Relaxed surfaces of SrAuP (P63/mmc)

Miller indices refer to the conventional cell with roughly a = 4.3 Å, c = 8.5 Å. A slab's termination, or an adsorbate's site, needn't be the most stable one. Unless it was free, the lattice is the bulk crystal's, which may come from another functional.

A (10-12) slab (10 Au, 10 P and 10 Sr atoms), relaxed in r2SCAN:
30
Lattice="4.3443 0 0 0 11.345 0 0 0 27.6013" pbc="T T F"
Au 2.172 0.475 7.914
P 0 6.381 7.854
Sr 2.172 8.569 8.051
Sr 0 3.169 8.301
P 0 11.264 8.51
Au 2.172 5.508 8.588
Au 0 9.57 10.438
P 2.172 3.806 10.543
Sr 0 6.301 10.942
Sr 2.172 0.628 11.082
P 2.172 8.815 11.38
Au 0 3.026 11.48
Au 2.172 7.121 13.257
P 0 1.409 13.419
Sr 2.172 3.859 13.801
Sr 0 9.532 13.801
P 0 6.31 14.183
Au 2.172 0.597 14.344
Au 0 4.693 16.121
P 2.172 10.248 16.221
Sr 2.172 7.091 16.519
Sr 0 1.417 16.659
P 2.172 3.912 17.058
Au 0 9.493 17.163
Au 2.172 2.21 19.013
P 0 7.799 19.091
Sr 0 4.549 19.3
Sr 2.172 10.495 19.55
P 0 1.337 19.747
Au 2.172 7.244 19.687

A (11-24) slab (14 Au, 14 P and 14 Sr atoms), relaxed in r2SCAN:
42
Lattice="7.5245 0 0 0 12.1483 0 0 0 24.5088" pbc="T T F"
P 1.274 0.029 7.716
P 6.25 6.104 7.716
Sr 0.112 2.8 7.756
Sr 7.412 8.874 7.756
Au 1.044 5.719 8.048
Au 6.481 11.793 8.048
Au 5.137 4.379 9.094
Au 2.388 10.454 9.094
Sr 3.754 1.301 9.183
P 2.676 4.373 9.17
Sr 3.77 7.376 9.183
P 4.848 10.447 9.17
P 6.318 2.842 10.682
Au 1.313 2.909 10.678
P 1.207 8.916 10.682
Au 6.212 8.983 10.678
Sr 7.428 5.922 10.861
Sr 0.096 11.997 10.861
P 2.584 1.344 12.254
Au 5.059 1.344 12.254
Sr 3.762 4.381 12.254
Au 2.466 7.418 12.254
P 4.94 7.418 12.254
Sr 3.762 10.455 12.254
Sr 0.096 2.839 13.648
Sr 7.428 8.913 13.648
P 1.207 5.92 13.826
Au 6.212 5.853 13.831
Au 1.313 11.927 13.831
P 6.318 11.994 13.826
Sr 3.754 1.386 15.326
P 4.848 4.389 15.339
Sr 3.77 7.46 15.326
P 2.676 10.463 15.339
Au 2.388 4.382 15.414
Au 5.137 10.456 15.414
Au 6.481 3.043 16.461
Au 1.044 9.117 16.461
P 1.274 2.658 16.793
Sr 7.412 5.961 16.753
P 6.25 8.732 16.793
Sr 0.112 12.036 16.753

A (10-11) slab (20 Au, 20 P and 20 Sr atoms), relaxed in r2SCAN:
60
Lattice="8.6885 0 0 2.1721 9.2869 0 0 0 32.5984" pbc="T T F"
Sr 8.685 3.764 8.089
Au 2.194 1.205 8.325
Au 6.49 1.198 8.326
P 4.34 0.632 8.983
P 8.688 0.907 9.06
Sr 4.358 7.553 9.399
Sr 8.68 7.608 9.536
P 2.1 5.318 9.734
P 6.589 5.295 9.737
Au 4.342 4.772 10.692
Au 8.691 4.767 11.032
Sr 2.22 2.396 11.208
Sr 6.468 2.392 11.212
Au 2.183 9.207 11.397
Au 6.502 9.166 11.393
P 4.341 8.681 12.523
P 8.69 8.703 12.534
Sr 2.219 6.218 12.84
Sr 6.469 6.21 12.843
P 4.344 3.773 13.158
P 8.689 3.747 13.254
Au 2.195 3.267 14.325
Au 6.494 3.265 14.329
Sr 4.346 0.815 14.58
Sr 8.686 0.821 14.574
Au 8.692 7.663 14.833
Au 4.341 7.668 14.865
P 2.164 7.177 15.975
P 6.524 7.179 15.968
Sr 4.343 4.712 16.299
Sr 8.689 4.717 16.3
P 2.18 2.252 16.623
P 6.508 2.25 16.63
Au 8.692 1.761 17.733
Au 4.341 1.766 17.766
Sr 4.346 8.608 18.024
Sr 8.687 8.614 18.019
Au 2.15 6.162 18.274
Au 6.539 6.164 18.27
P 4.344 5.682 19.345
P 8.689 5.656 19.44
Sr 2.126 3.211 19.758
Sr 6.563 3.219 19.755
P 4.343 0.726 20.065
P 8.692 0.748 20.075
Au 2.161 0.222 21.201
Au 6.531 0.263 21.205
Sr 2.124 7.033 21.39
Sr 6.565 7.037 21.387
Au 4.342 4.662 21.567
Au 8.691 4.657 21.907
P 2.244 4.111 22.864
P 6.444 4.134 22.862
Sr 4.353 1.821 23.062
Sr 8.674 1.876 23.199
P 4.345 8.522 23.538
P 8.693 8.797 23.615
Au 2.15 8.224 24.274
Au 6.543 8.231 24.272
Sr 4.348 5.665 24.509

A (11-23) slab (24 Au, 24 P and 24 Sr atoms), relaxed in r2SCAN:
72
Lattice="11.345 0 0 -4.9905 14.1974 0 0 0 25.7389" pbc="T T F"
Sr 11.095 0.088 7.908
P 5.401 7.225 8.004
P 8.137 0.205 8.161
Au 5.981 5.002 8.475
Au 3.656 12.102 8.536
Sr 3.009 4.942 8.645
Sr 0.572 12.092 8.632
P 0.811 2.777 8.863
P -1.64 10.099 8.957
Sr 6.255 9.88 9.17
Au -2.803 12.14 9.229
Sr 8.59 3.074 9.327
Au -0.221 4.886 9.31
Au 3.81 7.838 9.736
Au 6.371 0.794 9.79
P 3.08 10.196 9.845
P 5.529 3.102 9.885
Sr 0.601 8.183 10.228
Sr 3.119 1.095 10.399
Au -2.581 8.437 10.557
Au -0.195 1.464 10.743
P -1.743 6.104 10.671
P -4.322 13.271 10.683
Sr 6.335 6.289 11.172
Sr 3.812 13.415 11.278
Au 1.466 11.114 11.502
Au 3.939 4.002 11.578
P 3.034 6.321 11.592
P 0.531 13.443 11.588
Sr -1.781 11.259 12.063
Sr 0.698 4.19 12.184
P 7.089 9.183 12.337
Au 6.288 11.518 12.325
Au 8.782 4.463 12.395
P 9.547 2.125 12.471
Sr 3.864 9.299 12.813
Sr 6.35 2.267 12.926
Au 1.432 7.103 13.344
P 0.666 9.441 13.268
Au 3.926 0.048 13.414
P 3.124 2.383 13.401
Sr -1.83 7.376 13.554
Sr 0.65 0.307 13.676
P 7.179 5.245 14.147
Au 8.748 0.452 14.237
Au 6.275 7.565 14.16
P 4.692 12.32 14.15
Sr 1.411 12.349 14.461
Sr 3.879 5.277 14.567
Au -0.937 10.102 14.996
P 0.612 5.462 15.068
P -1.8 12.492 15.056
Au 1.449 3.129 15.182
Sr 7.095 10.471 15.34
Sr 9.612 3.383 15.51
P 7.134 1.37 15.894
P 4.684 8.464 15.854
Au 3.843 10.772 15.949
Au 6.404 3.728 16.003
Au -0.911 6.68 16.429
Sr 1.624 8.492 16.412
Au -3.319 13.623 16.51
Sr 3.959 1.686 16.568
P 0.508 1.467 16.782
P -1.943 8.789 16.876
Sr 7.205 6.624 17.094
Sr 4.651 13.672 17.107
Au 1.567 13.661 17.203
Au 4.233 6.564 17.264
P 2.076 11.361 17.578
P 4.813 4.341 17.734
Sr -0.881 11.478 17.831
